Relaxed crystal structures

TiS3 (P21/m), relaxed in optB86b-vdW:
{"group": "P2_1/m", "cell": {"a": 4.972, "b": 3.391, "c": 8.793, "beta": 97.23}, "sites": [["Ti", "2e", 0.2162, 0.25, 0.3467], ["S", "2e", 0.0314, 0.25, 0.8228], ["S", "2e", 0.6184, 0.25, 0.827], ["S", "2e", 0.7382, 0.25, 0.449]]}

AcH3 (Fm-3m), relaxed in optB86b-vdW:
{"group": "Fm-3m", "cell": {"a": 5.783}, "sites": [["Ac", "4a", 0, 0, 0], ["H", "4b", 0.5, 0.5, 0.5], ["H", "8c", 0.25, 0.25, 0.25]]}
